Relaxed structures from a DFT study of these cases:
- the reaction CoH* + Cl* + H2(g) → CoH2* + HCl(g) at a top Co atom (originally bonded to 5 Cl) on CoCl2(10-14)
- the reaction CoH2* → Co vacancy + CoH2(g) at a top Co atom (originally bonded to 5 Cl) on CoCl2(10-14)
- the reaction Co* + 2 Cl* → Co vacancy + CoCl2(g) at a top Co atom (originally bonded to 5 Cl) on CoCl2(10-14)
- the reaction Co* + 2 Cl* + 2 H2(g) → Co vacancy + CoH2(g) + 2 HCl(g) at a top Co atom (originally bonded to 5 Cl) on CoCl2(10-14)
- the etch reaction CoCl2(s) + 2 H2(g) → CoH2(g) + 2 HCl(g) of bulk CoCl2 (R-3m)
- a top Co atom (originally bonded to 5 Cl) carrying 1 H (the surface has 1 Cl fewer) on CoCl2(10-14)
- a top Co atom (originally bonded to 5 Cl) carrying 2 H (the surface has 2 Cl fewer) on CoCl2(10-14)

They can include metastable forms and reference structures, such as a clean host or a free molecule. Learned potentials proposed many of the starting structures, and made any amorphous part.

A slab (Cl46Co24H2, net moment 72 μB), relaxed in r2SCAN+rVV10 with the first 18 atoms held:
72
Lattice="12.6963 0 0 4.9352 11.6979 0 0 0 27.5" pbc="T T F"
Cl 12.586 0.162 6.004
Cl 2.826 2.115 6
Cl 5.766 4.064 6.002
Cl 8.706 6.013 6.003
Cl 11.646 7.96 6.004
Cl 14.584 9.909 6.005
Cl 7.898 0.851 6.411
Cl 10.836 2.801 6.411
Cl 13.774 4.753 6.413
Cl 4.016 6.702 6.414
Cl 6.955 8.65 6.414
Cl 9.894 10.598 6.411
Co 10.335 0.365 6.519
Co 13.272 2.317 6.518
Co 3.514 4.268 6.518
Co 6.454 6.216 6.52
Co 9.395 8.165 6.52
Co 12.332 10.114 6.519
Cl 10.192 0.581 8.846
Co 7.785 1.02 8.813
Co 10.727 2.965 8.824
Co 13.672 4.901 8.837
Co 3.921 6.845 8.829
Co 6.857 8.803 8.837
Cl 12.189 10.33 8.846
Co 9.785 10.764 8.824
Cl 5.403 1.417 8.881
Cl 13.137 2.527 8.856
Cl 8.345 3.369 8.881
Cl 3.381 4.47 8.859
Cl 11.301 5.311 8.926
Cl 6.319 6.419 8.86
Cl 14.241 7.241 8.883
Cl 9.253 8.374 8.857
Cl 4.48 9.188 8.883
Cl 7.401 11.147 8.926
Cl 14.711 9.718 11.173
Cl 7.74 1.088 11.25
Co 5.354 1.508 11.335
Cl 2.939 1.933 11.314
Cl 10.662 3.02 11.261
Co 8.282 3.45 11.334
Cl 5.879 3.894 11.314
Cl 13.619 5.009 11.31
Cl 8.829 5.84 11.314
Cl 3.85 6.951 11.311
Co 14.17 7.338 11.33
Cl 11.787 7.806 11.273
Cl 6.779 8.894 11.31
Co 4.419 9.29 11.331
Cl 9.759 10.845 11.26
Cl 17.61 11.669 11.273
Co 11.227 5.369 11.405
Co 7.376 11.238 11.405
Co 11.885 0.186 13.437
Co 11.895 8.614 13.439
Co 14.399 10.188 13.42
H 10.161 0.078 13.644
Co 2.666 1.998 13.64
Co 8.874 6.117 13.64
H 12.664 10.161 13.645
Cl 5.312 1.618 13.711
Cl 8.196 3.532 13.712
Co 5.784 4.037 13.666
Cl 11.101 5.404 13.756
Cl 14.011 7.663 13.778
Cl 4.18 9.565 13.778
Cl 7.394 11.369 13.756
Cl 12.986 2.081 14.111
Cl 9.721 8.339 14.11
Cl 3.468 4.123 14.2
Cl 6.604 6.204 14.2

A slab (Cl46Co24H2, net moment 72 μB), relaxed in r2SCAN+rVV10 with the first 18 atoms held:
72
Lattice="12.6963 0 0 4.9352 11.6979 0 0 0 27.5" pbc="T T F"
Cl 12.586 0.162 6.004
Cl 2.826 2.115 6
Cl 5.766 4.064 6.002
Cl 8.706 6.013 6.003
Cl 11.646 7.96 6.004
Cl 14.584 9.909 6.005
Cl 7.898 0.851 6.411
Cl 10.836 2.801 6.411
Cl 13.774 4.753 6.413
Cl 4.016 6.702 6.414
Cl 6.955 8.65 6.414
Cl 9.894 10.598 6.411
Co 10.335 0.365 6.519
Co 13.272 2.317 6.518
Co 3.514 4.268 6.518
Co 6.454 6.216 6.52
Co 9.395 8.165 6.52
Co 12.332 10.114 6.519
Co 7.788 1.022 8.815
Co 10.737 2.967 8.815
Co 13.681 4.927 8.83
Co 3.931 6.828 8.832
Co 6.83 8.8 8.841
Co 9.782 10.753 8.83
Cl 10.194 0.574 8.853
Cl 5.398 1.4 8.898
Cl 13.141 2.536 8.851
Cl 8.352 3.37 8.867
Cl 3.381 4.465 8.853
Cl 11.306 5.326 8.86
Cl 6.325 6.415 8.854
Cl 14.273 7.297 8.92
Cl 9.244 8.375 8.856
Cl 4.417 9.172 8.912
Cl 12.203 10.33 8.855
Cl 7.385 11.134 8.903
Cl 7.769 1.103 11.243
Cl 10.697 3.071 11.241
Cl 11.869 7.814 11.228
Cl 17.573 11.593 11.21
Cl 2.925 1.901 11.294
Co 8.315 3.464 11.32
Cl 5.897 3.872 11.304
Cl 13.646 5.03 11.261
Co 11.271 5.431 11.301
Cl 8.856 5.854 11.281
Cl 3.914 6.862 11.306
Cl 6.729 8.872 11.285
Co 4.279 9.233 11.35
Cl 9.733 10.831 11.265
Co 5.377 1.477 11.367
Co 14.287 7.417 11.355
Co 7.353 11.192 11.374
H 15.071 9.264 11.525
Co 14.652 9.861 13.135
Co 11.892 0.025 13.37
H 15.138 11.527 13.369
Co 11.617 8 13.543
Co 2.401 1.982 13.554
Co 5.579 3.948 13.624
Co 8.627 5.979 13.615
Cl 5.389 1.618 13.737
Cl 8.283 3.595 13.708
Cl 11.18 5.591 13.693
Cl 14.109 7.514 13.727
Cl 12.419 10.18 13.745
Cl 7.326 11.385 13.742
Cl 4.332 9.425 13.799
Cl 12.794 2.015 14.068
Cl 9.353 8.142 14.095
Cl 3.277 4.017 14.176
Cl 6.336 6.065 14.179

A slab (Cl46Co24H2, net moment 68 μB), relaxed in r2SCAN+rVV10 with the first 18 atoms held:
72
Lattice="12.6963 0 0 4.9352 11.6979 0 0 0 27.5" pbc="T T F"
Cl 12.586 0.162 6.004
Cl 2.826 2.115 6
Cl 5.766 4.064 6.002
Cl 8.706 6.013 6.003
Cl 11.646 7.96 6.004
Cl 14.584 9.909 6.005
Cl 7.898 0.851 6.411
Cl 10.836 2.801 6.411
Cl 13.774 4.753 6.413
Cl 4.016 6.702 6.414
Cl 6.955 8.65 6.414
Cl 9.894 10.598 6.411
Co 10.335 0.365 6.519
Co 13.272 2.317 6.518
Co 3.514 4.268 6.518
Co 6.454 6.216 6.52
Co 9.395 8.165 6.52
Co 12.332 10.114 6.519
Cl 7.372 11.179 8.75
Co 7.778 1.019 8.831
Co 10.726 2.963 8.837
Co 13.676 4.905 8.829
Co 3.926 6.852 8.829
Co 6.845 8.827 8.818
Co 9.765 10.775 8.798
Cl 10.189 0.584 8.859
Cl 5.399 1.431 8.905
Cl 13.129 2.526 8.859
Cl 8.353 3.373 8.935
Cl 3.381 4.465 8.858
Cl 11.296 5.309 8.909
Cl 6.325 6.436 8.862
Cl 14.247 7.246 8.856
Cl 9.239 8.382 8.854
Cl 4.464 9.209 8.891
Cl 12.18 10.338 8.853
Co 7.279 11.316 11.111
Cl 9.636 10.832 11.213
Cl 12.699 0.02 11.332
Cl 7.712 1.075 11.272
Cl 10.668 3.055 11.309
Cl 13.619 4.993 11.293
Cl 8.839 5.867 11.332
Cl 3.893 6.93 11.28
Co 14.195 7.347 11.276
Cl 11.817 7.804 11.273
Cl 6.776 8.972 11.294
Co 4.389 9.292 11.331
Co 5.337 1.444 11.373
Cl 2.896 1.924 11.367
Co 8.285 3.412 11.401
Cl 5.868 3.869 11.353
Co 11.242 5.408 11.36
Cl 14.727 9.694 11.363
Co 9.045 6.535 13.546
Co 12.106 8.358 13.505
Co 12.197 0.045 13.561
Co 3.145 2.209 13.63
Co 6.047 4.439 13.585
H 12.963 9.896 13.738
Cl 5.2 1.273 13.768
Cl 8.115 3.491 13.787
Cl 11.123 5.57 13.773
Cl 14.191 7.451 13.776
Cl 4.24 9.44 13.823
Co 14.503 9.684 13.756
Cl 9.973 0.221 13.951
Cl 9.921 8.616 14.129
Cl 6.847 6.527 14.203
Cl 3.853 4.3 14.287
Cl 1.245 1.218 14.527
H 14.324 9.676 15.177

A slab (Cl46Co24H2, net moment 68 μB), relaxed in r2SCAN+rVV10 with the first 18 atoms held:
72
Lattice="12.6963 0 0 4.9352 11.6979 0 0 0 27.5" pbc="T T F"
Cl 12.586 0.162 6.004
Cl 2.826 2.115 6
Cl 5.766 4.064 6.002
Cl 8.706 6.013 6.003
Cl 11.646 7.96 6.004
Cl 14.584 9.909 6.005
Cl 7.898 0.851 6.411
Cl 10.836 2.801 6.411
Cl 13.774 4.753 6.413
Cl 4.016 6.702 6.414
Cl 6.955 8.65 6.414
Cl 9.894 10.598 6.411
Co 10.335 0.365 6.519
Co 13.272 2.317 6.518
Co 3.514 4.268 6.518
Co 6.454 6.216 6.52
Co 9.395 8.165 6.52
Co 12.332 10.114 6.519
Cl 8.33 3.4 8.738
Cl 10.19 0.584 8.847
Co 7.785 1.034 8.792
Co 10.714 2.97 8.808
Co 13.671 4.905 8.835
Co 3.916 6.855 8.834
Co 6.842 8.812 8.842
Co 9.787 10.764 8.829
Cl 5.387 1.421 8.895
Cl 13.127 2.529 8.858
Cl 3.387 4.472 8.859
Cl 11.295 5.312 8.918
Cl 6.321 6.43 8.863
Cl 14.24 7.248 8.86
Cl 9.242 8.38 8.862
Cl 4.466 9.206 8.896
Cl 12.186 10.338 8.853
Cl 7.4 11.154 8.936
Co 8.257 3.547 11.1
Cl 7.763 1.182 11.198
Cl 10.592 3.038 11.244
Cl 13.631 4.983 11.291
Cl 3.864 6.954 11.299
Co 14.161 7.345 11.283
Cl 11.777 7.754 11.292
Cl 6.753 8.908 11.329
Co 4.356 9.319 11.341
Cl 14.681 9.698 11.336
Cl 9.759 10.842 11.283
Cl 4.941 11.693 11.302
Co 5.403 1.489 11.351
Cl 2.988 1.946 11.353
Cl 5.922 3.935 11.377
Co 11.251 5.355 11.389
Cl 8.812 5.85 11.381
Co 7.379 11.235 11.399
Co 12.043 0.185 13.502
Co 12.031 8.412 13.488
Co 2.494 2.017 13.611
Co 5.615 3.818 13.647
Co 9.13 6.223 13.635
Co 14.393 9.73 13.726
H 12.846 9.94 13.674
Cl 5.563 1.544 13.754
Cl 11.147 5.23 13.787
Cl 14.111 7.487 13.782
Cl 4.119 9.561 13.832
Cl 7.339 11.416 13.786
Cl 9.793 0.269 13.878
Cl 12.951 2.173 14.176
Cl 9.856 8.335 14.214
Cl 3.426 4.014 14.305
Cl 7.275 5.146 14.561
H 14.195 9.743 15.145

A slab (Cl46Co24H2, net moment 68 μB), relaxed in r2SCAN+rVV10 with the first 18 atoms held:
72
Lattice="12.6963 0 0 4.9352 11.6979 0 0 0 27.5" pbc="T T F"
Cl 12.586 0.162 6.004
Cl 2.826 2.115 6
Cl 5.766 4.064 6.002
Cl 8.706 6.013 6.003
Cl 11.646 7.96 6.004
Cl 14.584 9.909 6.005
Cl 7.898 0.851 6.411
Cl 10.836 2.801 6.411
Cl 13.774 4.753 6.413
Cl 4.016 6.702 6.414
Cl 6.955 8.65 6.414
Cl 9.894 10.598 6.411
Co 10.335 0.365 6.519
Co 13.272 2.317 6.518
Co 3.514 4.268 6.518
Co 6.454 6.216 6.52
Co 9.395 8.165 6.52
Co 12.332 10.114 6.519
Co 7.793 1.023 8.81
Cl 13.14 2.519 8.849
Co 10.737 2.955 8.819
Co 13.687 4.907 8.822
Co 6.791 8.82 8.847
Co 9.795 10.751 8.808
Cl 10.193 0.57 8.86
Cl 5.407 1.413 8.868
Cl 8.357 3.376 8.86
Cl 3.389 4.468 8.851
Cl 11.305 5.299 8.867
Cl 6.318 6.44 8.857
Co 3.926 6.858 8.852
Cl 14.253 7.262 8.899
Cl 9.223 8.384 8.856
Cl 4.386 9.222 8.923
Cl 12.21 10.33 8.857
Cl 7.395 11.158 8.859
Cl 7.738 1.138 11.242
Cl 11.816 7.744 11.212
Cl 9.757 10.837 11.232
Cl 12.696 0.044 11.263
Co 5.368 1.498 11.312
Cl 2.952 1.9 11.32
Cl 10.67 3.047 11.266
Co 8.29 3.483 11.302
Cl 5.88 3.892 11.296
Cl 13.647 4.956 11.258
Co 11.264 5.385 11.309
Cl 8.846 5.852 11.284
Cl 3.923 6.921 11.292
Co 14.234 7.312 11.332
Cl 6.676 8.931 11.293
H 14.927 9.066 11.283
Co 7.378 11.202 11.274
Co 4.141 9.404 11.37
H 14.842 10.802 11.971
Co 14.642 9.563 12.706
Co 0.312 0.055 13.516
Co 11.799 8.122 13.508
Co 2.952 2.147 13.649
Co 5.843 4.178 13.621
Co 8.82 6.133 13.612
Cl 12.634 10.265 13.573
Cl 5.305 1.655 13.739
Cl 8.211 3.629 13.725
Cl 11.173 5.558 13.704
Cl 14.131 7.47 13.714
Cl 7.476 11.271 13.717
Cl 16.693 9.865 13.854
Cl 6.566 6.326 14.141
Cl 9.58 8.278 14.131
Cl 3.585 4.311 14.162
Cl 13.383 2.154 14.298

A slab (Cl46Co24H2, net moment 70 μB), relaxed in r2SCAN+rVV10 with the first 18 atoms held:
72
Lattice="12.6963 0 0 4.9352 11.6979 0 0 0 27.5" pbc="T T F"
Cl 12.586 0.162 6.004
Cl 2.826 2.115 6
Cl 5.766 4.064 6.002
Cl 8.706 6.013 6.003
Cl 11.646 7.96 6.004
Cl 14.584 9.909 6.005
Cl 7.898 0.851 6.411
Cl 10.836 2.801 6.411
Cl 13.774 4.753 6.413
Cl 4.016 6.702 6.414
Cl 6.955 8.65 6.414
Cl 9.894 10.598 6.411
Co 10.335 0.365 6.519
Co 13.272 2.317 6.518
Co 3.514 4.268 6.518
Co 6.454 6.216 6.52
Co 9.395 8.165 6.52
Co 12.332 10.114 6.519
Co 7.791 1.024 8.81
Cl 13.139 2.518 8.849
Co 10.736 2.956 8.818
Co 13.688 4.902 8.825
Co 3.933 6.862 8.849
Co 6.785 8.824 8.846
Co 9.793 10.749 8.811
Cl 10.192 0.572 8.859
Cl 5.407 1.411 8.871
Cl 8.356 3.377 8.861
Cl 3.389 4.47 8.852
Cl 11.306 5.298 8.871
Cl 6.322 6.44 8.856
Cl 14.256 7.26 8.899
Cl 9.22 8.385 8.856
Cl 4.386 9.226 8.907
Cl 12.211 10.329 8.858
Cl 7.395 11.16 8.862
Cl 7.74 1.134 11.243
Cl 11.812 7.746 11.215
H 14.92 9.065 11.162
Cl 9.753 10.833 11.237
Cl 12.691 0.041 11.266
Co 5.366 1.493 11.316
Cl 2.95 1.897 11.318
Cl 10.666 3.045 11.265
Co 8.286 3.483 11.303
Cl 5.878 3.889 11.297
Cl 13.643 4.943 11.264
Co 11.262 5.382 11.316
Cl 8.845 5.852 11.287
Cl 3.931 6.932 11.29
Co 14.239 7.287 11.321
Cl 6.66 8.934 11.289
Co 7.372 11.198 11.28
Co 4.103 9.412 11.366
H 14.863 10.686 11.755
Co 14.621 9.494 12.596
Co 0.291 0.067 13.525
Co 11.813 8.143 13.507
Co 2.952 2.158 13.642
Co 5.852 4.186 13.62
Co 8.832 6.142 13.615
Cl 12.68 10.285 13.607
Cl 5.297 1.652 13.74
Cl 8.208 3.625 13.725
Cl 11.168 5.55 13.707
Cl 14.122 7.445 13.698
Cl 7.455 11.27 13.719
Cl 16.637 9.912 13.89
Cl 6.58 6.333 14.144
Cl 9.603 8.287 14.143
Cl 3.594 4.321 14.159
Cl 13.385 2.17 14.287

A slab (Cl46Co24H2, net moment 70 μB), relaxed in r2SCAN+rVV10 with the first 18 atoms held:
72
Lattice="12.6963 0 0 4.9352 11.6979 0 0 0 27.5" pbc="T T F"
Cl 12.586 0.162 6.004
Cl 2.826 2.115 6
Cl 5.766 4.064 6.002
Cl 8.706 6.013 6.003
Cl 11.646 7.96 6.004
Cl 14.584 9.909 6.005
Cl 7.898 0.851 6.411
Cl 10.836 2.801 6.411
Cl 13.774 4.753 6.413
Cl 4.016 6.702 6.414
Cl 6.955 8.65 6.414
Cl 9.894 10.598 6.411
Co 10.335 0.365 6.519
Co 13.272 2.317 6.518
Co 3.514 4.268 6.518
Co 6.454 6.216 6.52
Co 9.395 8.165 6.52
Co 12.332 10.114 6.519
Cl 10.198 0.596 8.842
Co 7.794 1.02 8.787
Co 10.726 2.977 8.807
Cl 8.32 3.388 8.751
Co 6.856 8.794 8.829
Co 9.788 10.754 8.815
Cl 5.401 1.418 8.899
Cl 13.13 2.548 8.865
Cl 3.375 4.476 8.868
Co 13.661 4.939 8.864
Cl 11.268 5.314 8.913
Cl 6.307 6.416 8.864
Co 3.888 6.857 8.853
Cl 14.221 7.259 8.899
Cl 9.254 8.366 8.855
Cl 4.489 9.199 8.869
Cl 12.188 10.335 8.85
Cl 7.413 11.151 8.912
Co 8.282 3.552 11.097
Cl 14.737 9.765 11.128
Cl 7.782 1.166 11.211
Co 5.404 1.454 11.337
Cl 10.59 3.025 11.26
Cl 13.6 5.056 11.33
Cl 3.836 6.968 11.329
Cl 11.714 7.796 11.311
Cl 6.8 8.885 11.291
Co 4.412 9.292 11.305
Cl 9.769 10.817 11.26
Cl 4.983 11.694 11.299
Cl 3.005 1.931 11.364
Cl 5.933 3.892 11.433
Co 11.194 5.399 11.37
Cl 8.774 5.814 11.387
Co 14.124 7.47 11.412
Co 7.386 11.217 11.367
H 12.65 10.248 12.926
Co 14.438 9.902 13.396
Co 11.622 7.298 13.542
Co 12.226 0.11 13.561
Co 2.57 1.941 13.64
Cl 5.524 1.416 13.748
Co 5.609 3.686 13.705
Co 9.043 5.958 13.674
Cl 4.246 9.48 13.742
H 12.67 10.462 13.668
Cl 7.362 11.335 13.767
Cl 11.188 5.054 13.866
Cl 13.858 7.695 13.939
Cl 10.011 0.372 14.042
Cl 13.071 2.12 14.265
Cl 9.645 8.047 14.34
Cl 3.453 3.938 14.382
Cl 7.324 4.811 14.668

A molecule (CoH2, net moment 3 μB), relaxed in r2SCAN+rVV10:
3
CoH2
Co 0.051 -0.216 0.272
H 0.62 1.192 0.607
H -0.671 -0.976 -0.879

A molecule (CoH2, net moment 1 μB), relaxed in r2SCAN+rVV10:
3
CoH2
Co -0.295 0.231 0.518
H 1.097 0.352 0.073
H -0.802 -0.583 -0.591
